Monoclinic Zr2V2Si3 from first principles

Zr2V2Si3 was built from Zr2V2C3 (C2/m; itself a constructed crystal) by replacing C by Si.

Structure relaxed by r2SCAN in the program VASP. Relaxed separately: the machine-learned potential PET-OMAD-S.

Computing times, on virtual CPUs of a shared Intel Xeon server
Method | k-points | One run
r2SCAN (VASP) | 11×11×7 | not given
r2SCAN (GPAW) | 11×11×7 | 10 min on 8 CPUs
PET-OMAD-S | n/a | under 1 s on 1 CPU
One run is the wall time to compute the 7-atom cell from scratch, at fixed geometry with those k-points, plus any analysis of its bands, orbitals and charges, which differs between methods.

The cell's proportions changed by 48% as it relaxed. The density of states is a broadened average over interpolated bands, and can be 20% or more from the value at the Fermi level itself.

The crystal is monoclinic (C2/m). Its primitive cell in extended XYZ format, in Å:
7
Lattice="4.9392 -1.7767 -0.574 4.9392 1.7767 -0.574 -2.0484 0 6.5713" pbc="T T T"
Si 0 0 0
Si 1.628 0 4.805
Si 6.202 0 0.618
V 0.435 0 2.659
V 7.396 0 2.764
Zr 3.304 0 1.005
Zr 4.526 0 4.418

Property | r2SCAN | PET-OMAD-S
Formation energy (eV/atom) | −0.542 | −0.588
Volume per atom (Å³) | 15.88 | 15.54
Bulk modulus (GPa) | n/a | 149
Density of states at E_F (states/eV per atom) | 0.53 | n/a

It has no band gap in r2SCAN, and the states at the Fermi level are mainly V d and Zr d.

At 0 K, PET-OMAD-S finds no imaginary vibration in a supercell of 56 atoms.